Relaxed structures from a DFT study of interstitial H near the interface of SiO2 on Si0.75Ge0.25(001) strained to Si

They can include metastable forms and reference structures, such as a clean host or a free molecule. Learned potentials proposed many of the starting structures, and made any amorphous part.

A periodic cell (Ge20H7O69Si113, charge -1), relaxed in r2SCAN:
209
Lattice="10.8886 0 0 0 10.8886 0 0.5327 0.1803 30.2467" pbc="T T T"
O 8.343 2.724 0.246
O 2.827 8.21 0.155
Si 4.418 4.135 0.637
Si 1.667 7.117 0.598
Si 3.945 9.334 0.635
Si 1.294 1.304 0.717
Si 9.155 9.126 0.739
Si 7.261 1.585 0.764
Si 9.458 3.797 0.829
Si 7.466 7.397 0.753
Si 2.822 5.427 1.845
Si 5.594 8.216 1.94
Si 2.833 0.052 1.973
Si 8.334 5.54 1.96
Si 0.106 8.219 1.963
Si 5.696 2.788 2.053
Si 8.301 10.864 2.092
Si 0.057 2.628 2.18
Si 4.229 1.415 3.322
Si 1.515 4.083 3.32
Si 4.218 6.784 3.256
Si 1.482 9.562 3.345
Si 7.017 4.163 3.396
Si 9.714 6.817 3.371
Si 6.865 9.561 3.407
Si 9.626 1.288 3.516
Si 2.888 2.766 4.709
Ge 5.547 5.452 4.74
Si 2.883 8.177 4.652
Si 8.309 8.193 4.708
Ge 5.52 0.03 4.787
Si 8.323 2.762 4.779
Ge 0.151 5.421 4.759
Ge 0.135 10.828 4.839
Ge 1.534 1.398 6.149
Ge 1.551 6.838 6.13
Ge 6.959 6.841 6.142
Si 4.168 9.503 6.137
Ge 6.945 1.413 6.176
Si 4.206 4.08 6.154
Si 9.676 4.062 6.177
Si 9.624 9.479 6.188
Si 5.559 2.756 7.55
Si 2.883 5.445 7.539
Si 8.315 5.427 7.52
Si 5.557 8.191 7.523
Si 11.016 8.154 7.532
Si 2.856 10.871 7.53
Si 8.306 10.884 7.544
Si 0.138 2.725 7.555
Si 4.198 1.374 8.871
Si 9.653 1.366 8.916
Si 1.527 4.064 8.89
Si 6.961 4.079 8.901
Si 4.22 6.826 8.907
Si 9.664 6.785 8.88
Si 1.491 9.511 8.889
Si 6.933 9.525 8.888
Si 8.309 8.153 10.222
Si 2.89 2.729 10.269
Si 8.308 2.735 10.293
Ge 5.585 5.433 10.293
Ge 11.016 5.395 10.269
Si 2.864 8.191 10.273
Ge 5.538 10.891 10.261
Ge 11.009 10.855 10.299
Si 9.614 9.461 11.647
Ge 1.55 1.36 11.689
Ge 6.901 1.389 11.695
Si 4.226 4.056 11.691
Si 9.669 4.052 11.701
Ge 1.527 6.782 11.671
Ge 6.989 6.823 11.703
Si 4.183 9.552 11.683
Si 10.963 8.098 13.01
Si 5.565 8.22 13.009
Si 8.233 10.8 12.988
Si 5.535 2.747 13.142
Si 11.044 2.704 13.052
Si 2.92 5.422 13.069
Si 8.351 5.416 13.095
Si 2.883 10.889 13.139
Si 9.617 1.263 14.251
Si 1.464 9.408 14.327
Si 1.562 4.046 14.409
Si 4.274 6.865 14.385
Si 6.891 9.508 14.442
Si 6.981 4.083 14.46
Si 9.662 6.8 14.493
Si 4.204 1.394 14.578
Si 10.907 10.71 15.575
Si 8.35 2.609 15.69
Si 2.853 8.163 15.745
Ge 11.103 5.413 15.815
Ge 5.784 5.664 15.793
Si 8.257 8.168 15.812
Ge 5.588 10.883 15.932
Si 3.014 2.946 15.954
O 1.031 0.858 16.344
Si 10.043 3.623 16.94
Si 4.219 4.568 17.068
Si 1.836 6.565 17.138
Si 9.423 9.714 17.074
Si 7.306 1.117 17.189
Si 4.025 9.579 17.18
Si 0.761 2.013 17.447
O 2.275 2.62 17.441
Ge 6.901 7.089 17.44
O 3.045 5.578 17.637
O 8.489 10.956 17.602
H 3.056 10.537 17.786
O 5.037 3.956 18.334
H 9.596 4 18.293
O 10.046 8.943 18.379
O 6.84 2.009 18.466
O 1.123 7.167 18.474
Si 5.532 8.617 18.66
O 11.135 1.289 18.798
Si 6.318 3.382 19.129
O 7.537 4.454 19.227
O 9.591 6.401 19.173
Si 10.634 7.651 19.165
O 6.428 9.741 19.252
Si 8 6.024 19.355
O 4.844 7.544 19.742
Si 10.805 1.268 20.372
O 5.781 3.078 20.61
O 9.21 1.179 20.717
O 10.994 8.141 20.667
O 7.756 6.383 20.943
O 0.549 2.619 20.978
O 0.594 10.799 20.956
O 3.17 3.117 21.179
O 4.469 0.869 21.331
Si 4.56 7.673 21.317
Si 4.601 2.465 21.512
O 3.037 7.183 21.611
Si 10.841 9.456 21.595
O 1.454 4.989 21.739
O 6.915 10.91 21.727
Si 1.697 3.373 21.816
O 4.745 9.191 21.802
Si 8.486 0.248 21.851
O 9.26 9.71 21.857
Si 5.361 10.641 22.103
O 5.537 6.737 22.216
Si 7.042 6.189 22.381
Si 2.315 6.095 22.547
O 7.037 4.629 22.862
O 5.089 2.776 23.033
O 0.715 9.218 22.995
O 8.758 0.977 23.28
O 1.567 2.788 23.318
O 3.465 5.277 23.35
H 5.216 10.838 23.548
O 7.759 7.035 23.577
O 1.404 6.792 23.682
Si 6.209 3.624 23.83
H 2.073 3.201 24.024
Si 0.684 8.14 24.184
O 7.172 2.596 24.629
O 10.067 7.767 24.568
Si 8.094 1.264 24.71
O 5.41 4.529 24.921
Si 3.938 5.19 24.879
Si 8.602 7.259 24.935
O 7.223 10.855 25.193
O 1.408 8.751 25.479
O 2.811 4.23 25.562
O 3.997 6.651 25.559
O 9.318 1.531 25.736
O 8.713 5.848 25.748
O 7.963 8.399 25.908
O 5.449 8.876 25.954
H 2.869 10.704 26.145
Si 6.9 9.595 26.161
O 0.769 2.744 26.388
Si 4.535 7.718 26.649
Si 2.169 9.527 26.667
Si 2.051 3.614 26.843
Si 10.162 2.295 26.866
O 9.369 3.666 27.237
Si 8.965 5.239 27.225
O 3.257 8.478 27.298
O 3.106 2.656 27.605
O 5.289 4.179 27.657
O 6.933 10.2 27.673
O 1.629 4.843 27.797
O 5.385 6.867 27.752
O 1.093 10.013 27.78
O 10.174 6.084 27.935
O 5.368 1.471 27.968
O 10.346 1.238 28.091
O 7.595 5.404 28.062
Si 4.571 2.847 28.256
Si 6.011 5.483 28.323
Si 6.156 0.263 28.724
Si 0.579 5.575 28.779
Si 11.02 10.821 28.794
O 9.917 9.793 29.409
O 1.382 6.773 29.51
O 5.104 10.231 29.545
H 7.713 7.346 29.565
O 7.222 0.974 29.701
O 4.441 3.136 29.847
O 10.928 4.487 29.839
O 5.755 5.403 29.931
H 2.367 2.437 29.992
O 0.956 0.394 30.101

A periodic cell (Ge20H7O69Si113, charge +1), relaxed in r2SCAN:
209
Lattice="10.8886 0 0 0 10.8886 0 0.5327 0.1803 30.2467" pbc="T T T"
O 2.802 8.198 0.145
O 8.314 2.704 0.243
Si 4.393 4.119 0.624
Si 1.646 7.101 0.589
Si 3.924 9.32 0.621
Si 1.269 1.282 0.708
Si 7.238 1.557 0.754
Si 9.423 3.778 0.834
Si 7.44 7.374 0.761
Si 9.13 9.098 0.75
Si 2.805 5.417 1.84
Si 5.568 8.206 1.938
Si 2.814 0.039 1.965
Si 5.668 2.765 2.04
Si 8.306 5.521 1.97
Si 0.085 8.198 1.964
Si 8.28 10.849 2.094
Si 10.924 2.613 2.174
Si 4.203 1.403 3.318
Si 1.492 4.074 3.313
Si 4.192 6.778 3.256
Si 1.459 9.552 3.339
Si 6.983 4.145 3.393
Si 9.69 6.803 3.374
Si 6.84 9.552 3.406
Si 9.602 1.28 3.517
Si 2.866 2.761 4.703
Ge 5.521 5.446 4.739
Si 2.859 8.173 4.653
Si 8.287 8.187 4.706
Si 8.298 2.756 4.78
Ge 0.131 5.411 4.758
Ge 0.114 10.82 4.836
Ge 5.497 10.913 4.786
Ge 1.51 1.396 6.143
Ge 1.525 6.834 6.131
Ge 6.935 6.839 6.139
Si 4.144 9.502 6.139
Ge 6.916 1.41 6.178
Si 4.179 4.079 6.152
Si 9.653 4.061 6.178
Si 9.599 9.477 6.187
Si 2.859 5.445 7.541
Si 8.294 5.434 7.52
Si 5.536 8.195 7.523
Si 10.992 8.155 7.532
Si 2.833 10.877 7.529
Si 8.283 10.885 7.545
Si 11.009 2.724 7.553
Si 5.532 2.759 7.551
Si 4.166 1.385 8.878
Si 9.632 1.369 8.913
Si 1.505 4.066 8.896
Si 6.94 4.086 8.896
Si 4.199 6.83 8.905
Si 9.639 6.795 8.888
Si 1.467 9.517 8.885
Si 6.908 9.533 8.896
Si 8.285 8.167 10.235
Si 2.863 2.738 10.29
Si 8.294 2.749 10.284
Ge 5.568 5.442 10.29
Ge 10.992 5.4 10.269
Si 2.843 8.2 10.266
Ge 5.515 10.914 10.265
Ge 10.984 10.859 10.298
Ge 1.503 1.368 11.705
Ge 6.889 1.42 11.693
Si 4.218 4.073 11.697
Si 9.643 4.063 11.705
Ge 1.507 6.791 11.661
Ge 6.97 6.827 11.711
Si 9.589 9.481 11.661
Si 4.158 9.567 11.672
Si 10.932 8.093 13.004
Si 5.542 8.239 12.998
Si 8.211 10.841 13
Si 10.996 2.719 13.076
Si 2.903 5.438 13.061
Si 8.339 5.428 13.113
Si 2.851 10.889 13.131
Si 5.553 2.792 13.157
Si 9.548 1.307 14.318
Si 1.412 9.411 14.313
Si 1.539 4.064 14.392
Si 4.248 6.898 14.372
Si 6.881 9.522 14.429
Si 4.192 1.422 14.523
Si 6.973 4.15 14.535
Si 9.658 6.796 14.514
Si 10.903 10.757 15.566
Si 2.785 8.142 15.725
Si 8.353 2.711 15.83
Ge 11.114 5.414 15.839
Ge 5.771 5.784 15.838
Si 8.284 8.227 15.809
Si 3.035 2.973 15.877
Ge 5.548 10.904 15.892
O 1.119 0.895 16.219
Si 10.149 3.616 17.038
Si 4.229 4.575 17.016
Si 3.923 9.618 17.101
Si 9.464 9.749 17.093
Si 7.292 1.091 17.161
Si 1.852 6.536 17.171
Si 0.881 1.983 17.394
O 2.386 2.602 17.402
Ge 6.932 7.211 17.509
O 3.077 5.557 17.689
O 8.407 10.903 17.684
H 3.016 10.56 17.812
O 5.102 3.776 18.177
H 9.842 3.967 18.437
O 10.047 8.953 18.402
O 1.146 7.172 18.497
Si 5.39 8.682 18.603
O 0.414 1.137 18.695
O 6.719 1.755 18.789
O 7.638 4.424 18.947
Si 6.36 3.46 19.098
O 9.603 6.422 19.191
Si 10.661 7.666 19.184
O 6.079 10.077 19.2
Si 8.03 6.005 19.331
O 4.904 7.81 19.888
Si 6.166 0.547 20
Si 11.127 1.288 20.29
O 4.812 1.175 20.594
O 5.924 3.478 20.63
O 0.957 2.66 20.682
O 11.024 8.168 20.678
O 9.578 1.434 20.753
O 7.703 6.183 20.919
O 0.808 10.802 20.941
O 7.227 0.489 21.169
O 3.37 3.257 21.276
Si 4.798 2.597 21.412
Si 4.596 7.792 21.476
O 1.528 5.068 21.647
Si 10.935 9.511 21.576
Si 1.837 3.47 21.748
O 3.072 7.283 21.675
O 9.355 9.89 21.718
Si 8.723 0.489 21.751
O 4.81 9.318 21.98
O 5.58 6.774 22.256
Si 7.052 6.127 22.415
Si 2.324 6.154 22.549
O 5.315 2.518 22.933
H 4.765 9.524 22.916
O 6.991 4.6 22.964
O 0.694 9.255 23.018
O 1.507 2.828 23.188
O 8.682 1.034 23.251
O 3.452 5.301 23.338
O 7.86 6.999 23.518
O 1.364 6.814 23.654
Si 6.208 3.51 23.877
H 1.826 3.244 23.998
Si 0.678 8.165 24.208
O 10.073 7.803 24.628
Si 8.071 1.211 24.734
O 7.185 2.567 24.742
O 5.252 4.309 24.9
Si 3.865 5.125 24.883
Si 8.615 7.232 24.939
O 7.172 10.787 25.106
O 2.661 4.233 25.508
O 1.464 8.772 25.458
O 4.027 6.571 25.571
O 9.317 1.412 25.738
O 8.709 5.81 25.724
O 7.907 8.351 25.879
O 5.4 8.839 25.908
Si 6.854 9.556 26.132
H 2.913 10.683 26.238
O 0.739 2.678 26.379
Si 4.529 7.668 26.656
Si 2.183 9.501 26.709
Si 2.008 3.57 26.835
Si 10.137 2.227 26.869
O 9.334 3.604 27.189
Si 8.961 5.188 27.205
O 3.245 8.407 27.308
O 3.123 2.635 27.526
O 5.284 4.178 27.64
O 6.894 10.194 27.623
O 1.616 4.774 27.826
O 5.415 6.858 27.751
O 1.074 9.965 27.791
O 10.182 6.029 27.89
O 5.367 1.468 27.963
O 7.602 5.372 28.05
O 10.324 1.191 28.104
Si 4.561 2.843 28.233
Si 6.02 5.463 28.327
Si 6.138 0.245 28.71
Si 0.564 5.54 28.781
Si 10.999 10.774 28.811
O 9.893 9.749 29.415
O 1.365 6.745 29.5
O 5.085 10.207 29.523
H 7.696 7.324 29.571
O 7.217 0.931 29.69
O 4.393 3.142 29.817
O 10.883 4.474 29.842
O 5.757 5.379 29.93
H 2.327 2.402 29.96
O 0.933 0.352 30.115

A periodic cell (Ge20H7O69Si113, net moment 1 μB), relaxed in r2SCAN:
209
Lattice="10.8886 0 0 0 10.8886 0 0.5327 0.1803 30.2467" pbc="T T T"
O 2.817 8.199 0.162
O 8.329 2.711 0.254
Si 4.407 4.112 0.638
Si 1.661 7.103 0.605
Si 3.936 9.323 0.638
Si 1.284 1.285 0.711
Si 7.253 1.567 0.77
Si 9.444 3.781 0.841
Si 7.454 7.382 0.762
Si 9.145 9.106 0.751
Si 2.816 5.413 1.848
Si 5.583 8.206 1.946
Si 2.824 0.043 1.975
Si 8.321 5.527 1.969
Si 0.097 8.205 1.971
Si 5.683 2.77 2.059
Si 8.294 10.851 2.101
Si 0.048 2.61 2.181
Si 4.214 1.406 3.329
Si 1.502 4.073 3.321
Si 4.205 6.777 3.26
Si 1.469 9.557 3.347
Si 7 4.154 3.399
Si 9.7 6.808 3.378
Si 6.852 9.554 3.412
Si 9.614 1.28 3.523
Si 2.875 2.763 4.713
Ge 5.534 5.449 4.746
Si 2.87 8.173 4.654
Si 8.296 8.189 4.712
Si 8.311 2.758 4.781
Ge 0.14 5.413 4.761
Ge 0.124 10.822 4.845
Ge 5.507 10.913 4.791
Ge 1.535 6.837 6.13
Ge 6.943 6.842 6.146
Si 4.152 9.501 6.14
Ge 1.519 1.398 6.152
Ge 6.929 1.413 6.177
Si 4.19 4.081 6.157
Si 9.661 4.061 6.18
Si 9.608 9.479 6.192
Si 2.867 5.449 7.541
Si 8.301 5.431 7.522
Si 5.541 8.195 7.528
Si 11.002 8.155 7.532
Si 2.842 10.874 7.532
Si 8.29 10.888 7.546
Si 11.013 2.727 7.558
Si 5.545 2.759 7.55
Si 4.182 1.382 8.871
Si 9.635 1.372 8.917
Si 1.511 4.072 8.894
Si 6.946 4.086 8.9
Si 4.202 6.832 8.91
Si 9.649 6.792 8.882
Si 1.474 9.516 8.888
Si 6.912 9.537 8.894
Si 8.29 8.164 10.219
Si 2.877 2.74 10.27
Si 8.295 2.748 10.292
Ge 5.569 5.44 10.291
Ge 10.999 5.404 10.272
Si 2.846 8.202 10.274
Ge 5.52 10.912 10.27
Ge 10.991 10.861 10.296
Si 9.589 9.475 11.645
Ge 1.527 1.373 11.68
Ge 6.886 1.417 11.703
Si 4.213 4.068 11.693
Si 9.651 4.065 11.705
Ge 1.509 6.794 11.672
Ge 6.972 6.833 11.697
Si 4.159 9.569 11.683
Si 11.032 2.719 13.049
Si 10.93 8.105 13.005
Si 5.55 8.238 12.996
Si 8.218 10.825 12.987
Si 2.905 5.432 13.067
Si 8.329 5.432 13.096
Si 2.852 10.906 13.135
Si 5.53 2.782 13.162
Si 9.599 1.29 14.254
Si 1.41 9.434 14.313
Si 1.547 4.059 14.408
Si 4.26 6.887 14.369
Si 6.871 9.53 14.428
Si 6.969 4.135 14.503
Si 9.641 6.802 14.497
Si 4.177 1.42 14.562
Si 10.89 10.753 15.589
Si 8.363 2.652 15.705
Si 2.794 8.158 15.695
Ge 11.082 5.413 15.816
Ge 5.762 5.742 15.839
Si 8.266 8.222 15.799
Si 3.016 2.975 15.944
Ge 5.569 10.917 15.908
O 1.067 0.887 16.305
Si 10.068 3.619 16.98
Si 4.2 4.605 17.079
Si 1.807 6.576 17.12
Si 3.944 9.607 17.092
Si 9.41 9.758 17.095
Si 7.288 1.162 17.156
Si 0.802 2.01 17.444
O 2.309 2.629 17.446
Ge 6.935 7.181 17.491
O 3.021 5.609 17.649
O 8.361 10.906 17.653
H 3.017 10.53 17.804
O 5.01 3.979 18.344
H 9.646 3.987 18.343
O 1.1 7.22 18.438
O 9.986 8.97 18.417
O 6.793 2.01 18.461
Si 5.336 8.563 18.601
O 11.189 1.224 18.768
Si 6.314 3.415 19.106
O 7.544 4.48 19.134
O 9.586 6.421 19.187
Si 10.626 7.678 19.168
Si 8.003 6.033 19.37
O 5.926 9.87 19.43
O 4.776 7.53 19.76
Si 10.908 1.258 20.356
O 5.84 3.145 20.611
O 9.32 1.21 20.727
O 11.034 8.146 20.661
O 0.664 2.626 20.893
Si 5.616 10.446 20.917
O 4.627 0.829 20.973
O 7.731 6.334 20.956
O 0.682 10.793 20.97
O 3.25 3.012 21.236
Si 4.562 7.695 21.363
Si 4.704 2.375 21.456
O 7.014 10.939 21.537
O 1.574 4.994 21.639
Si 10.909 9.454 21.605
O 3.04 7.282 21.712
O 4.887 9.244 21.737
Si 8.571 0.271 21.83
Si 1.771 3.374 21.792
O 9.322 9.724 21.832
O 5.536 6.738 22.222
Si 7.019 6.126 22.403
Si 2.327 6.098 22.551
O 6.961 4.566 22.85
O 5.199 2.534 22.993
O 0.75 9.188 23.011
O 8.714 0.95 23.281
O 1.515 2.842 23.294
O 3.473 5.271 23.344
H 6.642 9.135 23.472
O 7.762 6.939 23.591
O 1.344 6.726 23.662
Si 6.193 3.512 23.824
H 1.963 3.253 24.04
Si 0.669 8.093 24.191
O 10.035 7.767 24.541
Si 8.088 1.228 24.736
O 7.208 2.584 24.669
O 5.333 4.372 24.894
Si 3.917 5.139 24.883
Si 8.592 7.223 24.95
O 7.183 10.843 25.204
O 2.742 4.229 25.544
O 1.397 8.662 25.497
O 4.048 6.591 25.564
O 9.333 1.467 25.738
O 8.724 5.82 25.763
O 7.938 8.368 25.902
O 5.423 8.854 25.977
H 2.858 10.625 26.139
Si 6.877 9.567 26.168
O 0.763 2.707 26.397
Si 4.537 7.673 26.668
Si 2.155 9.457 26.68
Si 2.04 3.585 26.85
Si 10.16 2.252 26.875
O 9.359 3.621 27.233
Si 8.973 5.2 27.238
O 3.238 8.401 27.309
O 3.127 2.634 27.568
O 5.301 4.163 27.656
O 6.932 10.174 27.678
O 1.639 4.798 27.828
O 5.402 6.844 27.77
O 1.081 9.964 27.783
O 10.188 6.044 27.932
O 5.379 1.454 27.97
O 10.345 1.199 28.101
O 7.609 5.377 28.079
Si 4.578 2.829 28.249
Si 6.024 5.457 28.34
Si 6.156 0.241 28.729
Si 0.584 5.546 28.794
Si 11.017 10.78 28.803
O 9.909 9.763 29.419
O 1.38 6.752 29.517
O 5.094 10.215 29.545
H 7.703 7.335 29.573
O 7.221 0.947 29.711
O 4.425 3.123 29.838
O 10.919 4.469 29.856
O 5.762 5.375 29.944
H 2.345 2.417 29.978
O 0.961 0.357 30.104

A periodic cell (Ge20H7O69Si113, net moment 1 μB), relaxed in r2SCAN:
209
Lattice="10.8886 0 0 0 10.8886 0 0.5327 0.1803 30.2467" pbc="T T T"
O 2.811 8.203 0.141
O 8.323 2.708 0.244
Si 4.403 4.124 0.639
Si 1.656 7.107 0.6
Si 3.931 9.322 0.633
Si 1.282 1.29 0.722
Si 7.249 1.563 0.767
Si 9.43 3.78 0.848
Si 7.452 7.381 0.777
Si 9.14 9.103 0.764
Si 2.814 5.423 1.851
Si 5.575 8.211 1.949
Si 2.824 0.041 1.976
Si 8.317 5.524 1.983
Si 0.095 8.203 1.976
Si 5.679 2.771 2.053
Si 8.29 10.853 2.105
Si 0.043 2.616 2.185
Si 4.212 1.409 3.328
Si 1.503 4.077 3.322
Si 4.2 6.785 3.268
Si 6.994 4.15 3.407
Si 9.699 6.808 3.386
Si 1.47 9.555 3.352
Si 6.85 9.555 3.416
Si 9.608 1.286 3.529
Si 2.875 2.765 4.709
Si 2.867 8.176 4.663
Si 8.296 8.191 4.71
Si 8.305 2.761 4.791
Ge 0.137 5.41 4.768
Ge 5.528 5.45 4.75
Ge 0.12 10.824 4.847
Ge 5.502 10.914 4.795
Ge 1.534 6.836 6.144
Ge 1.521 1.402 6.155
Ge 6.923 1.413 6.19
Si 4.184 4.08 6.162
Si 9.659 4.061 6.192
Ge 6.946 6.847 6.152
Si 4.149 9.503 6.15
Si 9.604 9.478 6.196
Si 8.3 5.432 7.53
Si 5.538 8.197 7.534
Si 10.992 8.155 7.539
Si 2.839 10.873 7.538
Si 11.011 2.725 7.563
Si 5.532 2.76 7.561
Si 2.865 5.44 7.551
Si 8.288 10.881 7.553
Si 4.168 1.385 8.886
Si 9.633 1.371 8.917
Si 1.51 4.062 8.905
Si 6.946 4.083 8.901
Si 4.2 6.832 8.911
Si 9.64 6.798 8.896
Si 1.473 9.513 8.889
Si 6.914 9.532 8.905
Si 8.287 8.165 10.237
Si 2.862 2.732 10.294
Si 8.296 2.746 10.282
Ge 5.565 5.434 10.292
Ge 10.992 5.395 10.272
Si 2.843 8.198 10.264
Ge 10.979 10.849 10.299
Ge 5.516 10.91 10.27
Ge 1.499 1.362 11.708
Ge 6.894 1.42 11.7
Si 4.215 4.064 11.7
Si 9.64 4.057 11.707
Ge 1.512 6.789 11.668
Ge 6.97 6.825 11.716
Si 9.586 9.472 11.67
Si 4.152 9.563 11.674
Si 10.924 8.086 13.002
Si 5.531 8.234 12.994
Si 8.211 10.827 12.999
Si 10.985 2.712 13.073
Si 2.901 5.421 13.06
Si 8.336 5.416 13.11
Si 2.846 10.876 13.129
Si 5.543 2.785 13.156
Si 9.543 1.296 14.315
Si 1.409 9.399 14.31
Si 1.536 4.05 14.387
Si 4.241 6.89 14.369
Si 6.878 9.51 14.424
Si 4.181 1.418 14.516
Si 6.969 4.139 14.528
Si 9.65 6.789 14.509
Si 10.892 10.74 15.556
Si 2.779 8.13 15.721
Si 8.348 2.7 15.82
Ge 11.106 5.401 15.829
Ge 5.763 5.772 15.831
Si 8.278 8.217 15.801
Si 3.029 2.964 15.868
Ge 5.535 10.893 15.881
O 1.11 0.872 16.222
Si 10.143 3.604 17.029
Si 4.22 4.566 17.009
Si 7.285 1.076 17.143
Si 3.915 9.607 17.098
Si 9.455 9.738 17.084
Si 1.843 6.523 17.164
Si 0.876 1.973 17.382
O 2.381 2.588 17.398
Ge 6.923 7.199 17.504
O 3.069 5.546 17.69
O 8.396 10.889 17.684
H 3.011 10.543 17.822
O 5.093 3.767 18.177
H 9.836 3.948 18.432
O 10.036 8.944 18.402
O 1.138 7.158 18.496
Si 5.384 8.671 18.596
O 0.417 1.138 18.698
O 6.711 1.745 18.794
O 7.632 4.412 18.959
Si 6.351 3.449 19.095
O 9.596 6.41 19.195
Si 10.653 7.655 19.175
O 6.072 10.063 19.208
Si 8.019 5.998 19.326
O 4.894 7.808 19.892
Si 6.163 0.541 19.992
Si 11.119 1.278 20.285
O 4.809 1.162 20.6
O 5.911 3.472 20.63
O 9.568 1.419 20.747
O 0.942 2.645 20.708
O 11.015 8.156 20.674
O 7.702 6.181 20.921
O 0.799 10.791 20.939
O 7.218 0.477 21.173
O 3.361 3.237 21.295
Si 4.795 2.585 21.414
Si 4.589 7.779 21.476
Si 10.929 9.499 21.569
Si 8.716 0.477 21.747
O 1.52 5.051 21.666
O 3.065 7.267 21.676
O 9.35 9.879 21.725
Si 1.829 3.453 21.766
O 4.799 9.298 22.006
O 5.572 6.756 22.255
Si 7.048 6.12 22.411
Si 2.321 6.142 22.556
O 5.317 2.509 22.935
H 4.786 9.476 22.949
O 6.996 4.592 22.963
O 0.698 9.244 23.009
O 8.683 1.03 23.247
O 1.505 2.819 23.212
O 3.452 5.292 23.345
O 7.842 6.994 23.526
O 1.366 6.806 23.664
Si 6.211 3.503 23.875
H 1.829 3.24 24.017
Si 0.675 8.161 24.204
O 10.065 7.802 24.61
Si 8.08 1.21 24.733
O 7.189 2.563 24.742
O 5.257 4.303 24.899
Si 3.872 5.122 24.888
Si 8.611 7.229 24.939
O 7.185 10.785 25.112
O 2.669 4.236 25.52
O 1.45 8.77 25.459
O 4.042 6.572 25.566
O 9.33 1.418 25.731
O 8.718 5.81 25.725
O 7.912 8.349 25.885
O 5.407 8.842 25.914
Si 6.862 9.557 26.142
H 2.911 10.675 26.226
O 0.749 2.681 26.386
Si 4.536 7.668 26.658
Si 2.18 9.498 26.707
Si 2.016 3.574 26.849
Si 10.144 2.228 26.871
O 9.339 3.605 27.186
Si 8.97 5.19 27.209
O 3.244 8.403 27.298
O 3.133 2.637 27.534
O 5.292 4.18 27.642
O 6.902 10.199 27.629
O 1.623 4.777 27.835
O 5.42 6.858 27.752
O 1.079 9.97 27.79
O 10.193 6.03 27.89
O 5.375 1.469 27.968
O 7.608 5.376 28.047
O 10.327 1.188 28.1
Si 4.571 2.845 28.244
Si 6.028 5.465 28.334
Si 6.146 0.249 28.724
Si 0.571 5.545 28.794
Si 11.008 10.778 28.818
O 9.905 9.754 29.423
O 1.373 6.75 29.506
O 5.093 10.208 29.528
H 7.707 7.328 29.586
O 7.226 0.94 29.695
O 4.407 3.148 29.824
O 10.883 4.478 29.846
O 5.766 5.381 29.934
H 2.34 2.414 29.976
O 0.952 0.367 30.108
